Relaxed point defects in BaCaAl4O8 (Imm2)

Each is one defect in a periodic cell, named by the atoms that it adds and removes. Nearby atoms may have rearranged, and its site needn't be the most stable one. Unless it was free, the lattice is the bulk crystal's, which may come from another functional.

One O vacancy (Al16Ba4Ca4O31, charge +2), loosely relaxed in r2SCAN:
55
Lattice="8.1469 0 -5.0009 -8.1469 0 -5.0009 0 9.0287 -5.0009" pbc="T T T"
O -1.703 6.146 -12.043
O 1.709 6.145 -12.043
Al -1.668 5.791 -10.325
Al 1.67 5.791 -10.324
Ca -3.948 8.847 -10.296
Ca 3.951 8.847 -10.293
Ba 0.001 9.004 -10.083
O -2.775 4.431 -10.027
O 2.778 4.431 -10.031
O 0.001 5.384 -9.857
O -2.209 7.254 -9.488
O 2.212 7.253 -9.487
O -5.756 7.525 -9.491
O 5.763 7.527 -9.492
Al -2.304 7.495 -7.751
Ca 0.002 4.542 -7.672
Ba -4.026 4.743 -7.701
Ba 4.037 4.746 -7.695
Al 2.308 7.494 -7.749
Al -5.708 7.588 -7.729
Al 5.713 7.588 -7.729
Al -2.591 1.615 -7.567
Al 2.595 1.613 -7.566
O -3.996 7.569 -7.298
O 4.002 7.569 -7.301
O -1.585 9.022 -7.333
O 1.591 9.021 -7.331
O -1.924 0.088 -7.035
O 1.927 0.087 -7.035
O -1.729 3.008 -6.964
O 1.733 3.007 -6.963
O -4.285 1.864 -6.852
O 4.289 1.862 -6.85
O -6.653 2.798 -6.855
O 6.651 2.802 -6.858
O -1.65 6.092 -6.939
O 1.656 6.089 -6.939
Al -5.489 2.778 -5.546
Al 5.491 2.78 -5.545
Al -1.661 3.045 -5.198
Al 1.664 3.044 -5.197
Al -1.637 6.079 -5.165
Al 1.645 6.077 -5.165
O 0.001 2.892 -4.681
O -2.312 4.554 -4.634
O 2.315 4.552 -4.629
O 0.004 6.145 -4.636
O -2.466 1.638 -4.482
O 2.465 1.636 -4.481
O -5.527 1.568 -4.317
O 5.531 1.567 -4.318
Al -2.28 1.525 -2.761
Al 2.282 1.524 -2.76
Ca 0.001 4.49 -2.789
Ba 0.004 0.196 -0.145

One Al vacancy (Al15Ba4Ca4O32, charge -3), loosely relaxed in r2SCAN:
55
Lattice="8.1469 0 -5.0009 -8.1469 0 -5.0009 0 9.0287 -5.0009" pbc="T T T"
O -1.668 9.011 -12.242
O -1.663 6.089 -11.966
O 1.653 6.154 -12
Ca -4.121 9.021 -10.362
Al -1.636 2.999 -10.218
Al 1.727 2.983 -10.183
Al -1.599 6.023 -10.216
Al 1.672 6.011 -10.244
O 2.485 4.521 -9.866
O 0.028 2.934 -9.751
O -2.327 4.509 -9.69
O 0.039 5.981 -9.643
O -2.375 7.427 -9.501
O 2.408 7.405 -9.49
O 5.802 7.444 -9.475
O -5.905 7.578 -9.506
Al 2.383 1.561 -7.753
Ca 0.017 4.455 -7.767
Al -2.417 7.536 -7.753
Al -5.783 7.561 -7.754
Al -2.409 1.496 -7.707
Al 2.405 7.524 -7.74
Al 5.748 7.484 -7.713
Ba -4.125 4.5 -7.51
O 1.683 3.073 -7.414
O 1.643 0.045 -7.251
O -4.101 7.525 -7.27
O 4.041 1.53 -7.176
O 4.074 7.496 -7.2
O 1.677 9.018 -7.176
O -4.054 1.538 -7.145
O -6.423 2.88 -6.968
O -1.692 2.908 -6.96
O 6.406 2.917 -6.961
Ba 3.879 4.412 -7.044
O -1.71 6.14 -6.971
O 1.65 6.146 -6.965
Ca 4.07 0.019 -5.351
Al -1.758 2.993 -5.182
Al -1.68 5.993 -5.213
Al 1.683 6.035 -5.192
Ba 0.183 0.315 -5.044
O -2.494 4.525 -4.769
O 2.741 4.817 -4.655
O -0.005 5.955 -4.713
O 2.521 1.285 -4.467
O -5.736 1.494 -4.541
O -2.578 1.574 -4.505
O 5.784 1.588 -4.464
O -0.196 2.814 -4.507
Ca 0.102 4.32 -2.956
Al -2.46 1.529 -2.754
Al 2.443 1.485 -2.779
O -1.701 0.026 -2.244
Ba 0.012 0.029 -0.034

One Al vacancy (Al15Ba4Ca4O32, charge -2, atomic moments summing to 0.8 μB), loosely relaxed in r2SCAN:
55
Lattice="8.1469 0 -5.0009 -8.1469 0 -5.0009 0 9.0287 -5.0009" pbc="T T T"
O -1.673 9.021 -12.229
O -1.661 6.089 -11.974
O 1.672 6.12 -12.002
Ca -4.11 9.021 -10.357
Al -1.646 3.007 -10.216
Al 1.715 2.993 -10.194
Al -1.609 6.032 -10.221
Al 1.675 6.018 -10.241
O 2.469 4.523 -9.814
O 0.023 2.948 -9.743
O -2.33 4.52 -9.685
O 0.035 6.011 -9.659
O -2.373 7.441 -9.498
O 2.411 7.425 -9.5
O 5.821 7.445 -9.475
O -5.876 7.519 -9.508
Ca -0.012 4.492 -7.797
Al -2.409 1.505 -7.705
Al 2.377 1.549 -7.72
Al -5.779 7.542 -7.749
Al -2.417 7.533 -7.748
Al 2.41 7.534 -7.747
Al 5.755 7.494 -7.712
Ba -4.093 4.503 -7.506
O 1.636 0.025 -7.253
O 1.654 3.067 -7.346
O -4.1 7.521 -7.26
O 4.035 1.542 -7.153
Ba 3.944 4.454 -7.223
O 4.078 7.499 -7.206
O -4.06 1.553 -7.147
O -6.425 2.905 -6.971
O -1.692 2.919 -6.954
O 6.413 2.92 -6.964
O -1.713 6.129 -6.97
O 1.653 6.143 -6.997
Ca 4.093 0.003 -5.349
Al -1.759 2.993 -5.185
Al -1.677 5.988 -5.213
Al 1.674 6.012 -5.236
Ba 0.14 0.244 -5.041
O -2.492 4.52 -4.751
O 2.747 4.763 -4.724
O 0.004 5.904 -4.729
O 2.495 1.296 -4.465
O -5.746 1.523 -4.508
O -2.555 1.576 -4.485
O 5.784 1.591 -4.462
O -0.18 2.802 -4.506
Ca 0.066 4.358 -2.914
Al 2.435 1.502 -2.761
Al -2.464 1.523 -2.732
O -1.71 0.022 -2.218
O 1.684 0 -2.178
Ba 0.01 0.021 -0.021

One interstitial O atom (Al16Ba4Ca4O33, charge -2), loosely relaxed in r2SCAN:
57
Lattice="8.1469 0 -5.0009 -8.1469 0 -5.0009 0 9.0287 -5.0009" pbc="T T T"
O -1.678 8.986 -12.265
O 1.658 8.99 -12.253
O -1.742 6.07 -11.953
O 1.721 6.071 -11.948
Ca 4.061 9.025 -10.344
Al -1.691 3.003 -10.2
Al 1.659 3.002 -10.197
Al -1.692 6.019 -10.201
Al 1.658 6.022 -10.197
Ba -0.02 8.993 -10.028
O -0.016 2.984 -9.707
O -2.429 4.511 -9.683
O 2.387 4.512 -9.675
O -0.017 6.038 -9.707
O 5.693 7.362 -9.551
O -5.714 7.367 -9.544
O -2.392 7.447 -9.461
O 2.36 7.447 -9.455
Ca -0.013 4.511 -7.809
Al -5.765 7.477 -7.791
Al 5.743 7.473 -7.798
Al -2.423 1.485 -7.692
Al 2.4 1.489 -7.688
Al -2.425 7.538 -7.692
Al 2.401 7.534 -7.687
Ba 4.051 4.512 -7.458
Ba -4.056 4.511 -7.44
O -4.101 1.511 -7.211
O 4.08 1.513 -7.216
O -4.102 7.513 -7.213
O 4.08 7.511 -7.215
O -1.686 2.887 -6.964
O 1.664 2.891 -6.953
O 6.406 2.952 -6.951
O -1.686 6.137 -6.964
O 1.662 6.133 -6.953
O -6.426 2.952 -6.947
O -0.033 4.514 -5.585
Ca -4.083 -0.001 -5.341
Al -1.467 3.104 -5.198
Al 1.449 3.089 -5.187
Al -1.468 5.921 -5.197
Al 1.446 5.933 -5.187
Ba 8.13 0.033 -5.02
O -2.38 4.511 -4.566
O -5.786 1.577 -4.455
O 5.755 1.575 -4.46
O -2.452 1.661 -4.549
O 2.434 1.656 -4.541
O 2.314 4.512 -4.536
O -0.011 2.474 -4.325
O -0.012 6.552 -4.324
Al -2.404 1.55 -2.796
Al 2.383 1.546 -2.787
Ca -0.001 4.514 -2.85
O -1.678 0.036 -2.261
O 1.659 0.033 -2.25

One interstitial O atom (Al16Ba4Ca4O33, charge -1, atomic moments summing to 0.9 μB), loosely relaxed in r2SCAN:
57
Lattice="8.1469 0 -5.0009 -8.1469 0 -5.0009 0 9.0287 -5.0009" pbc="T T T"
O -1.678 9.006 -12.244
O 1.658 9.006 -12.233
O -1.708 6.085 -11.971
O 1.686 6.086 -11.966
Ca -4.088 9.027 -10.334
Ca 4.06 9.027 -10.333
Al -1.684 3.007 -10.209
Al 1.653 3.007 -10.205
Al -1.684 6.016 -10.21
Al 1.653 6.018 -10.206
Ba -0.015 8.979 -10.025
O -0.016 2.984 -9.691
O -2.432 4.512 -9.708
O 2.397 4.512 -9.701
O -0.016 6.04 -9.691
O -5.716 7.399 -9.503
O -2.393 7.442 -9.467
O 2.363 7.442 -9.462
O 5.689 7.396 -9.507
Ca -0.012 4.514 -7.808
Al 5.728 7.497 -7.753
Al -2.42 1.499 -7.7
Al 2.397 1.499 -7.695
Al -5.75 7.499 -7.748
Al -2.423 7.527 -7.702
Al 2.4 7.526 -7.697
Ba -4.071 4.51 -7.462
Ba 4.052 4.511 -7.464
O -4.089 1.522 -7.184
O 4.067 1.521 -7.187
O -4.091 7.503 -7.186
O 4.07 7.503 -7.188
O -6.459 2.938 -6.963
O -1.697 2.911 -6.959
O 1.677 2.913 -6.952
O 6.437 2.938 -6.968
O -1.702 6.114 -6.962
O 1.68 6.111 -6.957
O -0.024 4.52 -5.48
Al 1.574 3.046 -5.188
Al -1.598 3.05 -5.194
Al -1.601 5.969 -5.198
Al 1.576 5.974 -5.193
Ba 8.134 0.048 -5.025
O -2.437 4.51 -4.614
O 2.386 4.51 -4.591
O -5.785 1.583 -4.459
O -2.461 1.626 -4.506
O 2.435 1.622 -4.5
O 5.756 1.581 -4.464
O -0.013 2.554 -4.487
O -0.013 6.464 -4.492
Ca -0.005 4.509 -2.865
Al -2.421 1.527 -2.752
Al 2.399 1.525 -2.746
O -1.68 0.018 -2.242
O 1.661 0.017 -2.23

One interstitial Ba atom (Al16Ba5Ca4O32, charge +2), loosely relaxed in r2SCAN:
57
Lattice="8.1469 0 -5.0009 -8.1469 0 -5.0009 0 9.0287 -5.0009" pbc="T T T"
Al -2.316 7.457 -12.661
Al 2.309 7.457 -12.661
O -1.587 9.018 -12.325
O 1.58 9.017 -12.323
O -1.529 6.078 -11.927
O 1.525 6.077 -11.927
Al -1.69 2.932 -10.298
Al 1.684 2.931 -10.298
Al -1.655 6.012 -10.171
Al 1.65 6.013 -10.171
Ca -4.062 8.978 -10.242
Ca 4.055 8.979 -10.243
O -0.003 2.754 -9.854
Ba 0 0.03 -9.659
O -2.317 4.46 -9.718
O 2.31 4.459 -9.718
O -0.003 6.21 -9.542
O -5.712 7.39 -9.405
O -2.449 7.386 -9.386
O 2.446 7.385 -9.386
O 5.706 7.392 -9.405
Al -2.546 1.396 -7.77
Al 2.538 1.395 -7.769
Ba -0.011 4.173 -7.714
Al -2.683 7.509 -7.656
Al 2.677 7.508 -7.655
Ca -0.004 7.323 -7.553
Ba -4.145 4.477 -7.537
Ba 4.143 4.471 -7.533
O -4.172 1.082 -7.302
O 4.165 1.087 -7.3
O -1.614 8.869 -7.179
O 1.608 8.867 -7.179
O -6.412 2.863 -7.05
O 6.408 2.864 -7.05
O -4.24 7.334 -6.986
O 4.234 7.331 -6.985
O -2.056 2.825 -6.915
O 2.046 2.825 -6.917
O -1.838 6.12 -6.938
O 1.831 6.117 -6.939
Ba -0.001 0.064 -5.289
Al -1.746 2.932 -5.195
Al 1.739 2.93 -5.196
Al -1.73 6.004 -5.178
Al 1.723 6.004 -5.179
O -0.003 2.957 -4.97
O -0.003 6.124 -4.862
O -2.34 4.47 -4.623
O 2.333 4.469 -4.627
O -2.295 1.449 -4.469
O 2.288 1.447 -4.469
O -5.692 1.564 -4.514
O 5.687 1.564 -4.514
Ca -0.005 4.481 -2.931
Al -2.329 1.364 -2.72
Al 2.322 1.363 -2.72

One interstitial Ca atom (Al16Ba4Ca5O32, charge +2), loosely relaxed in r2SCAN:
57
Lattice="8.1469 0 -5.0009 -8.1469 0 -5.0009 0 9.0287 -5.0009" pbc="T T T"
Al -2.311 7.484 -12.705
Al 2.311 7.485 -12.704
O -1.544 6.105 -11.943
O 1.543 6.106 -11.943
Al -1.671 2.981 -10.274
Al 1.67 2.981 -10.273
Al -1.648 6.008 -10.187
Al 1.648 6.009 -10.187
Ba 0.004 0.077 -9.694
O 0 2.909 -9.716
O -2.38 4.488 -9.739
O 2.379 4.488 -9.739
O 0 6.075 -9.501
O -5.733 7.418 -9.454
O -2.396 7.431 -9.45
O 5.733 7.419 -9.455
O 2.395 7.43 -9.449
Al -2.466 1.483 -7.77
Al 2.465 1.483 -7.769
Ca -0.001 4.203 -7.838
Al -2.658 7.51 -7.726
Al 2.657 7.511 -7.724
Ca 0.001 7.363 -7.601
Ba -4.128 4.458 -7.529
Ba 4.133 4.456 -7.532
O -1.597 0.016 -7.337
O 1.597 0.017 -7.334
O -4.115 1.411 -7.235
O 4.115 1.41 -7.235
O -1.676 8.919 -7.232
O 1.676 8.919 -7.229
O -4.219 7.443 -7.07
O 4.22 7.444 -7.07
O -6.48 2.891 -7.029
O -1.753 2.89 -6.997
O 1.753 2.891 -6.997
O 6.481 2.89 -7.029
O -1.795 6.118 -7.011
O 1.796 6.117 -7.01
Ca -4.085 0.014 -5.31
Ca 4.082 0.014 -5.311
Ba 0.004 0.135 -5.306
Al -1.693 2.993 -5.234
Al 1.692 2.993 -5.234
Al -1.719 6.021 -5.236
Al 1.719 6.021 -5.235
O 0 6.139 -4.901
O 0 2.997 -4.801
O -2.394 4.503 -4.709
O 2.391 4.503 -4.707
O -2.342 1.534 -4.503
O 2.342 1.535 -4.502
O -5.73 1.583 -4.521
O 5.73 1.581 -4.523
Ca 0.001 4.492 -2.911
Al -2.36 1.448 -2.742
Al 2.359 1.448 -2.741

One interstitial Ca atom (Al16Ba4Ca5O32, charge +1, atomic moments summing to 0.4 μB), loosely relaxed in r2SCAN:
57
Lattice="8.1469 0 -5.0009 -8.1469 0 -5.0009 0 9.0287 -5.0009" pbc="T T T"
O -1.69 9.027 -12.388
O 1.693 9.027 -12.389
O -1.523 6.104 -11.935
O 1.523 6.104 -11.936
Al -1.665 3.008 -10.268
Al 1.665 3.008 -10.269
Al -1.645 6.033 -10.177
Al 1.645 6.033 -10.178
Ba -0.001 0.074 -9.71
O 0 2.948 -9.698
O -2.394 4.512 -9.747
O 2.394 4.512 -9.748
O 0 6.076 -9.512
O -5.714 7.383 -9.47
O 5.714 7.382 -9.469
O -2.37 7.453 -9.403
O 2.368 7.455 -9.405
Al -2.508 1.493 -7.793
Al 2.51 1.494 -7.795
Ca -0.001 4.292 -7.808
Ca -0.001 7.603 -7.767
Al -5.819 7.438 -7.728
Al -2.664 7.446 -7.678
Al 2.665 7.446 -7.68
Al 5.82 7.439 -7.726
Ba -4.141 4.418 -7.509
Ba 4.148 4.419 -7.515
O -4.153 1.455 -7.26
O 4.153 1.455 -7.259
O -6.485 2.902 -7.024
O -1.745 2.864 -6.999
O 1.746 2.863 -6.999
O 6.485 2.901 -7.022
O -1.698 6.103 -7.018
O 1.7 6.102 -7.02
O -4.231 7.313 -7.045
O 4.231 7.314 -7.046
O -1.841 8.865 -7.029
O 1.841 8.865 -7.029
Ba -0.008 0.273 -5.467
Ca -4.115 0.009 -5.36
Ca 4.119 0.01 -5.358
Al -1.704 3 -5.236
Al 1.703 3.001 -5.236
Al -1.686 6.011 -5.244
Al 1.686 6.011 -5.245
O 0 3.07 -4.841
O 0 6.115 -4.784
O -2.412 4.508 -4.728
O 2.413 4.508 -4.729
O -2.355 1.542 -4.509
O 2.353 1.542 -4.511
O -5.725 1.608 -4.537
O 5.725 1.608 -4.535
Ca -0.001 4.482 -2.89
Al -2.283 1.409 -2.742
Al 2.282 1.408 -2.743

One interstitial Al atom (Al17Ba4Ca4O32, charge +3), loosely relaxed in r2SCAN:
57
Lattice="8.1469 0 -5.0009 -8.1469 0 -5.0009 0 9.0287 -5.0009" pbc="T T T"
Al 2.382 7.444 -12.651
O 1.712 9.023 -12.275
O -1.573 6.138 -11.867
O 1.513 6.124 -11.867
Ca 3.997 9.003 -10.27
Al -1.679 2.947 -10.241
Al 1.606 2.94 -10.244
Al -1.647 6.12 -10.112
Al 1.583 6.108 -10.115
O -0.036 2.684 -9.683
O -2.065 4.524 -9.57
O 1.988 4.512 -9.557
Ba -0.022 0.01 -9.549
O -5.765 7.444 -9.415
O -2.606 7.406 -9.44
O 2.562 7.375 -9.436
O 5.706 7.446 -9.417
O -0.027 6.6 -9.319
Ca -0.002 4.148 -7.872
Al -2.643 1.43 -7.812
Al 2.616 1.4 -7.816
Ba -4.138 4.503 -7.655
Ba 4.104 4.523 -7.67
Al 5.719 7.464 -7.653
Al -2.621 7.595 -7.722
Al 2.553 7.555 -7.719
Al -0.03 7.443 -7.626
O -1.335 8.863 -7.485
O 1.318 8.852 -7.472
O 4.288 0.97 -7.43
O -4.307 1.105 -7.353
O -1.747 0.011 -7.292
O -1.954 2.878 -7.099
O 1.982 2.859 -7.077
O -6.504 2.894 -7.009
O 6.409 2.897 -7.009
O -1.424 6.415 -6.976
O 1.363 6.389 -6.975
O -4.133 7.238 -7.006
O 4.082 7.291 -7.014
Al -1.731 3.077 -5.367
Ca -4.053 0 -5.268
Ba -0.023 0.22 -5.341
Al 1.72 3.066 -5.35
Al -1.67 6.097 -5.21
Al 1.615 6.087 -5.199
O -0.007 3.214 -5.105
O -2.489 4.585 -4.905
O 2.451 4.587 -4.888
O -5.655 1.59 -4.557
O -2.258 1.625 -4.554
O 5.577 1.596 -4.56
O -0.029 6.119 -4.603
O 2.231 1.605 -4.536
Ca -0.027 4.54 -2.861
Al -2.209 1.416 -2.819
Al 2.179 1.42 -2.796

One interstitial Al atom (Al17Ba4Ca4O32, charge +2, atomic moments summing to 0.5 μB), loosely relaxed in r2SCAN:
57
Lattice="8.1469 0 -5.0009 -8.1469 0 -5.0009 0 9.0287 -5.0009" pbc="T T T"
O -1.843 8.997 -12.162
O 1.8 8.999 -12.163
O -1.723 6.036 -12.016
O 1.682 6.036 -12.018
Al -1.675 5.98 -10.261
Al 1.631 5.981 -10.264
Ca -4.084 9.005 -10.339
Ca 4.04 9.008 -10.338
Al -1.688 2.928 -10.233
Al 1.641 2.927 -10.235
O -0.023 2.854 -9.684
O -2.316 4.466 -9.671
O 2.273 4.466 -9.675
O -0.021 6.134 -9.674
O -2.501 7.371 -9.577
O 2.46 7.37 -9.578
O -5.743 7.47 -9.437
O 5.698 7.469 -9.436
Ba -0.026 0.145 -9.189
Ca -0.023 4.386 -7.945
Al -2.483 7.497 -7.859
Al 2.44 7.497 -7.86
Al -2.604 1.457 -7.74
Al 2.556 1.461 -7.739
Al -5.678 7.456 -7.686
Al 5.635 7.454 -7.685
Ba -4.154 4.423 -7.611
Ba 4.122 4.421 -7.599
O -1.426 8.92 -7.538
O 1.377 8.917 -7.543
O -4.273 1.308 -7.272
O 4.224 1.322 -7.265
O -1.837 2.89 -7.079
O 1.783 2.894 -7.083
O -4.02 7.348 -7.133
O 3.976 7.342 -7.131
O -6.523 2.885 -7.002
O 6.482 2.885 -6.999
O -1.372 6.413 -6.975
O 1.327 6.414 -6.978
Al -0.023 7.796 -6.916
Al -1.708 3.061 -5.332
Al 1.658 3.062 -5.336
Ba -0.025 0.056 -5.186
Al -1.652 6.108 -5.19
Al 1.606 6.109 -5.193
O -0.024 3.102 -4.877
O -2.473 4.587 -4.918
O 2.423 4.587 -4.92
O -2.353 1.625 -4.552
O 2.302 1.625 -4.556
O -0.022 6.042 -4.566
O -5.721 1.537 -4.493
O 5.675 1.537 -4.493
Ca -0.024 4.479 -2.861
Al -2.275 1.468 -2.812
Al 2.227 1.465 -2.816

O in place of one Ba atom (Al16Ba3Ca4O33, charge -2), loosely relaxed in r2SCAN:
56
Lattice="8.1469 0 -5.0009 -8.1469 0 -5.0009 0 9.0287 -5.0009" pbc="T T T"
Al -2.353 7.572 -12.688
O -1.683 6.101 -11.974
O 1.633 6.103 -12.027
Al 1.649 2.969 -10.25
Al 1.683 6.016 -10.263
Al -1.633 2.961 -10.181
Al -1.642 6.018 -10.214
O 2.446 4.502 -9.822
O 0.02 3.122 -9.676
O -2.347 4.512 -9.686
O 0.03 6.109 -9.683
O 5.268 7.301 -9.518
O -5.704 7.392 -9.497
O -2.389 7.416 -9.472
O 2.466 7.404 -9.532
O 6.773 7.652 -9.31
Al 2.362 1.532 -7.757
Ca -0.006 4.564 -7.823
Al -5.78 7.534 -7.76
Al 2.468 7.53 -7.77
Al -2.426 1.542 -7.677
Al -2.445 7.53 -7.715
Ba 4.086 4.528 -7.553
Ba -4.067 4.53 -7.532
O 4.033 1.656 -7.194
O -4.112 7.458 -7.212
O 4.103 7.499 -7.15
O 1.775 0.018 -7.104
O -4.102 1.633 -7.143
O 1.773 6.081 -7.064
O -1.833 0.056 -6.978
O -6.493 2.947 -7.021
O -1.686 2.981 -6.958
O 1.625 2.951 -7.012
O -1.693 6.133 -6.964
O 6.446 2.952 -6.949
Ca -4.059 0.026 -5.359
Ca 3.996 0.101 -5.444
Al 1.686 3.029 -5.252
Al 1.763 6.007 -5.296
Al -1.621 3.036 -5.201
Al -1.507 6.055 -5.217
O 0.139 5.606 -4.879
Ba 0.002 0.02 -4.848
O 2.575 4.491 -4.844
O 0.039 2.852 -4.651
O -2.29 4.562 -4.649
O -5.687 1.627 -4.491
O 2.447 1.636 -4.509
O -2.423 1.666 -4.465
O 5.664 1.639 -4.42
Ca -0.034 4.465 -2.838
Al 2.409 1.534 -2.747
Al -2.443 1.555 -2.712
O 1.693 0.001 -2.41
O -1.782 0.028 -2.284

O in place of one Ba atom (Al16Ba3Ca4O33, charge -4), loosely relaxed in r2SCAN:
56
Lattice="8.1469 0 -5.0009 -8.1469 0 -5.0009 0 9.0287 -5.0009" pbc="T T T"
O -1.631 6.05 -12.026
O 1.643 6.053 -12.024
O -2.034 8.899 -11.963
O 2.037 8.906 -11.966
Al -1.646 2.957 -10.343
Al 1.659 2.96 -10.34
Al -1.657 5.979 -10.272
Al 1.66 5.986 -10.27
O 0.006 3.313 -9.967
O -2.433 4.472 -9.828
O 2.437 4.48 -9.822
O 0.001 6.095 -9.707
O -5.664 7.398 -9.473
O -2.402 7.361 -9.508
O 2.394 7.373 -9.503
O 5.674 7.399 -9.476
Ca 0.002 4.476 -7.881
O -0.005 1.246 -7.759
Al -1.814 1.432 -7.814
Al 1.799 1.435 -7.815
Al -2.398 7.447 -7.758
Al 2.411 7.446 -7.753
Al -5.653 7.433 -7.732
Al 5.663 7.428 -7.736
Ba -3.994 4.386 -7.576
Ba 4.014 4.373 -7.572
O -3.94 1.643 -7.295
O 3.966 1.637 -7.282
O -1.876 9.021 -7.304
O 1.915 9.023 -7.277
O -4.018 7.198 -7.168
O 4.03 7.181 -7.174
O -6.391 2.914 -7.099
O 6.415 2.91 -7.104
O -1.724 3.077 -7.005
O 1.732 3.074 -7.003
O -1.578 6.093 -6.995
O 1.585 6.093 -6.994
Ca -4.08 0.064 -5.541
Ca 4.083 0.071 -5.537
Al -1.667 3.047 -5.264
Al 1.672 3.042 -5.262
Ba -0.002 0.001 -5.234
Al -1.628 6.076 -5.227
Al 1.636 6.076 -5.226
O 0.003 2.954 -4.72
O -2.397 4.549 -4.745
O 2.399 4.546 -4.742
O -2.409 1.622 -4.567
O 2.41 1.616 -4.562
O 0.004 5.933 -4.649
O -5.82 1.602 -4.511
O 5.83 1.597 -4.519
Al -2.539 1.504 -2.814
Al 2.56 1.506 -2.81
Ca 0.007 4.456 -2.843

O in place of one Ba atom (Al16Ba3Ca4O33, charge -1, atomic moments summing to 0.9 μB), loosely relaxed in r2SCAN:
56
Lattice="8.1469 0 -5.0009 -8.1469 0 -5.0009 0 9.0287 -5.0009" pbc="T T T"
Al -2.349 7.555 -12.618
O -1.667 6.078 -11.977
O 1.648 6.087 -12.008
Al -1.65 2.932 -10.203
Al 1.648 2.938 -10.246
Al -1.647 6 -10.21
Al 1.694 6.001 -10.246
Ba 0.009 9.023 -9.855
O 2.412 4.476 -9.779
O 0.005 3.084 -9.714
O -2.351 4.489 -9.692
O 0.029 6.099 -9.694
O 5.487 7.348 -9.461
O -5.728 7.436 -9.462
O -2.405 7.409 -9.498
O 2.504 7.378 -9.521
O 6.939 7.707 -9.345
Ca 0.004 4.514 -7.893
Al 2.362 1.514 -7.756
Al 2.451 7.52 -7.763
Al -2.425 1.526 -7.704
Al -5.765 7.526 -7.716
Al -2.438 7.523 -7.743
Ba -4.094 4.514 -7.535
Ba 4.06 4.507 -7.548
O 1.692 9.024 -7.411
O -4.097 1.61 -7.163
O 4.039 1.648 -7.208
O -4.089 7.421 -7.183
O 4.097 7.47 -7.16
O 1.799 0.01 -7.059
O -1.807 0.05 -7.002
O -6.479 2.938 -7.016
O 1.628 2.941 -7.02
O -1.688 2.967 -6.989
O 6.436 2.952 -6.972
O -1.654 6.126 -7.002
O 1.709 6.101 -7.026
Ca 3.985 0.112 -5.451
Ca -4.082 0.041 -5.36
Al 1.683 3.058 -5.268
Al -1.578 6.025 -5.278
Al 1.76 6.068 -5.274
Al -1.659 3.054 -5.236
O 2.509 4.542 -4.831
O 0.018 3.076 -4.69
O -2.387 4.574 -4.742
O 0.083 5.763 -4.712
O -5.687 1.601 -4.489
O -2.374 1.657 -4.48
O 2.394 1.656 -4.513
O 5.656 1.6 -4.448
Al -2.437 1.544 -2.723
Al 2.406 1.526 -2.75
Ca -0.011 4.442 -2.721
O -1.789 0.016 -2.283

O in place of one Ba atom (Al16Ba3Ca4O33, charge -3, atomic moments summing to 0.9 μB), relaxed in r2SCAN:
56
Lattice="8.1469 0 -5.0009 -8.1469 0 -5.0009 0 9.0287 -5.0009" pbc="T T T"
O 1.522 6.132 -12.049
O -1.796 6.038 -11.876
Al 1.65 3.008 -10.265
Al 1.639 6.043 -10.282
Al -1.617 2.985 -10.137
Al -1.679 6.024 -10.144
O 2.471 4.548 -9.897
O 0.039 3.173 -9.651
O -2.343 4.509 -9.582
O 0.005 6.132 -9.645
O 5.318 7.269 -9.557
O -5.801 7.366 -9.554
O 2.407 7.464 -9.597
O -2.442 1.642 -9.393
O -2.413 7.449 -9.434
O 7.346 7.288 -8.965
Al 2.345 1.565 -7.755
Al 5.898 7.522 -7.811
Al -5.892 7.552 -7.818
Al 2.519 7.571 -7.837
Al -2.42 1.534 -7.652
Ca -0.047 4.621 -7.72
Al -2.526 7.54 -7.681
Ba 4.107 4.565 -7.582
Ba -4.104 4.55 -7.496
O -4.218 7.466 -7.272
O 1.699 0.051 -7.171
O 4.006 1.691 -7.174
O 1.87 6.094 -7.157
O 4.149 7.561 -7.232
O -4.102 1.66 -7.135
O -1.823 0.034 -6.997
O -6.513 2.962 -7.035
O 1.598 2.97 -6.994
O -1.686 2.967 -6.901
O 6.444 2.958 -6.906
O -1.794 6.137 -6.947
Ca -4.042 0.001 -5.406
Ca 4.076 0.057 -5.438
Al 1.747 5.971 -5.398
O 0.136 5.329 -5.309
Al -1.585 3.034 -5.151
Al 1.676 3.053 -5.234
Al -1.494 6.113 -5.177
Ba 0.021 0.007 -4.93
O 2.596 4.508 -4.835
O 0.057 2.76 -4.575
O -5.673 1.678 -4.491
O 2.486 1.659 -4.522
O -2.199 4.553 -4.532
O -2.415 1.657 -4.429
Ca -0.136 4.545 -2.896
Al 2.41 1.557 -2.763
Al -2.469 1.572 -2.674
O 1.709 0.016 -2.424
O -1.905 0.031 -2.162

O in place of one Ba atom (Al16Ba3Ca4O33, charge +1, atomic moments summing to 0.9 μB), loosely relaxed in r2SCAN:
56
Lattice="8.1469 0 -5.0009 -8.1469 0 -5.0009 0 9.0287 -5.0009" pbc="T T T"
O -1.808 6.116 -11.973
O 1.816 6.115 -11.972
Al -1.666 5.998 -10.23
Al 1.676 5.998 -10.229
Al -1.633 2.936 -10.144
Al 1.645 2.936 -10.142
O 0.005 5.995 -9.755
O -2.358 4.483 -9.675
O 2.367 4.484 -9.673
O 0.006 2.941 -9.532
O -5.603 7.423 -9.455
O -2.31 7.441 -9.454
O 2.319 7.442 -9.453
O 5.611 7.423 -9.458
Ca 0.006 4.484 -7.793
Al -2.539 1.49 -7.71
Al 2.548 1.491 -7.707
Al -2.264 7.436 -7.718
Al 2.274 7.436 -7.718
Al -5.599 7.542 -7.706
Al 5.608 7.542 -7.708
Ba -4.069 4.516 -7.485
Ba 4.077 4.516 -7.483
O -4.237 1.468 -7.178
O 4.246 1.472 -7.174
O -3.9 7.562 -7.173
O 3.91 7.563 -7.174
O -1.903 0.002 -7.079
O 1.914 0.002 -7.076
O -1.807 2.916 -6.974
O 1.814 2.917 -6.973
O -6.563 2.945 -6.909
O 6.574 2.945 -6.911
O -1.573 6.087 -6.91
O 1.581 6.088 -6.909
Ca -3.986 0.003 -5.289
Ba 0.004 0.002 -5.267
Ca 3.994 0.004 -5.287
Al -1.667 3.034 -5.23
Al 1.675 3.035 -5.229
Al -1.636 6.095 -5.142
Al 1.643 6.096 -5.141
O 0.004 3.041 -4.755
O -2.363 4.547 -4.676
O 2.369 4.549 -4.674
O -5.6 1.611 -4.455
O -2.308 1.59 -4.454
O 2.316 1.59 -4.455
O 5.611 1.611 -4.457
O 0.003 6.089 -4.529
Ca 0.006 4.546 -2.79
Al -2.265 1.596 -2.719
Al 2.273 1.596 -2.72
O -1.205 0.002 -2.438
O 1.213 0.002 -2.44
O 0.003 0.004 -1.588
